Relaxed structures from a DFT study of the reaction Ru(chd)(CO)3* → Ru(CO)3* + chd* on Ru(0001) precovered with 1.3 chd per nm²

They can include metastable forms and reference structures, such as a clean host or a free molecule. Learned potentials proposed many of the starting structures, and made any amorphous part.

A slab (C12H16Ru100), relaxed in rev-vdW-DF2 with the first 50 atoms held:
128
Lattice="13.5531 0 0 -6.7765 11.7373 0 0 0 25" pbc="T T F"
Ru 0 1.565 6
Ru 2.711 1.565 6
Ru 5.421 1.565 6
Ru 8.132 1.565 6
Ru 10.842 1.565 6
Ru -1.355 3.912 6
Ru 1.355 3.912 6
Ru 4.066 3.912 6
Ru 6.777 3.912 6
Ru 9.487 3.912 6
Ru -2.711 6.26 6
Ru 0 6.26 6
Ru 2.711 6.26 6
Ru 5.421 6.26 6
Ru 8.132 6.26 6
Ru -4.066 8.607 6
Ru -1.355 8.607 6
Ru 1.355 8.607 6
Ru 4.066 8.607 6
Ru 6.776 8.607 6
Ru -5.421 10.955 6
Ru -2.711 10.955 6
Ru 0 10.955 6
Ru 2.711 10.955 6
Ru 5.421 10.955 6
Ru 1.355 0.782 8.138
Ru 4.066 0.782 8.138
Ru 6.777 0.782 8.138
Ru 9.487 0.782 8.138
Ru 12.198 0.782 8.138
Ru 0 3.13 8.138
Ru 2.711 3.13 8.138
Ru 5.421 3.13 8.138
Ru 8.132 3.13 8.138
Ru 10.843 3.13 8.138
Ru -1.355 5.477 8.138
Ru 1.355 5.477 8.138
Ru 4.066 5.477 8.138
Ru 6.777 5.477 8.138
Ru 9.487 5.477 8.138
Ru -2.711 7.825 8.138
Ru 0 7.825 8.138
Ru 2.711 7.825 8.138
Ru 5.421 7.825 8.138
Ru 8.132 7.825 8.138
Ru -4.066 10.172 8.138
Ru -1.355 10.172 8.138
Ru 1.355 10.172 8.138
Ru 4.066 10.172 8.138
Ru 6.777 10.172 8.138
Ru -0.001 1.565 10.246
Ru 0 10.948 10.246
Ru 2.717 1.561 10.278
Ru 5.4 1.559 10.28
Ru 8.138 1.572 10.279
Ru 10.838 1.554 10.26
Ru -1.375 3.907 10.277
Ru 1.36 3.923 10.28
Ru 4.06 3.913 10.27
Ru 6.767 3.914 10.278
Ru 9.489 3.912 10.278
Ru -2.711 6.263 10.276
Ru -0.003 6.257 10.28
Ru 2.709 6.262 10.276
Ru 5.415 6.264 10.269
Ru 8.126 6.266 10.281
Ru -4.07 8.609 10.278
Ru -1.355 8.619 10.274
Ru 1.35 8.611 10.268
Ru 4.068 8.609 10.281
Ru 6.773 8.604 10.273
Ru -2.707 10.944 10.265
Ru -5.427 10.955 10.267
Ru 2.705 10.954 10.284
Ru 5.419 10.964 10.273
Ru 1.323 0.796 12.3
Ru 6.791 0.796 12.324
Ru 9.458 0.781 12.347
Ru 0.022 3.143 12.328
Ru 2.713 3.153 12.329
Ru 5.413 3.155 12.332
Ru 8.078 3.178 12.316
Ru -1.359 5.506 12.328
Ru 1.368 5.496 12.339
Ru 4.061 5.476 12.34
Ru 6.769 5.477 12.339
Ru 9.461 5.503 12.336
Ru -2.708 7.784 12.329
Ru 0.012 7.79 12.333
Ru 2.703 7.828 12.338
Ru 5.419 7.827 12.342
Ru 8.135 7.828 12.344
Ru 4.067 10.14 12.329
Ru 6.779 10.143 12.324
Ru 1.38 10.159 12.326
Ru 4.02 0.796 12.434
Ru 10.789 3.148 12.438
Ru -4.127 10.17 12.357
Ru 12.229 0.755 12.465
Ru -1.315 10.137 12.467
H 6.984 0.949 14.215
H 0.271 3.327 14.197
C 10.459 1.849 14.35
C -3.091 11.138 14.328
C 11.514 0.848 14.516
H 9.417 1.495 14.508
C -2.021 10.16 14.517
H -4.133 10.757 14.464
C 3.93 0.797 14.606
C -0.673 1.268 14.566
C 10.739 3.242 14.608
C -0.667 10.608 14.577
H 0.038 0.521 14.933
H 3.053 1.387 14.898
C -0.345 2.702 14.944
H 9.882 3.856 14.906
H -2.294 9.16 14.863
H 0.069 9.876 14.922
H 4.453 11.596 14.885
C 6.401 0.308 14.97
H -1.302 4.609 15.324
C 5.174 1.107 15.41
H 5.396 2.186 15.373
C -1.549 3.536 15.385
H 7.157 0.296 15.778
H 0.412 2.679 15.75
H 4.964 0.86 16.471
H -1.75 3.317 16.453
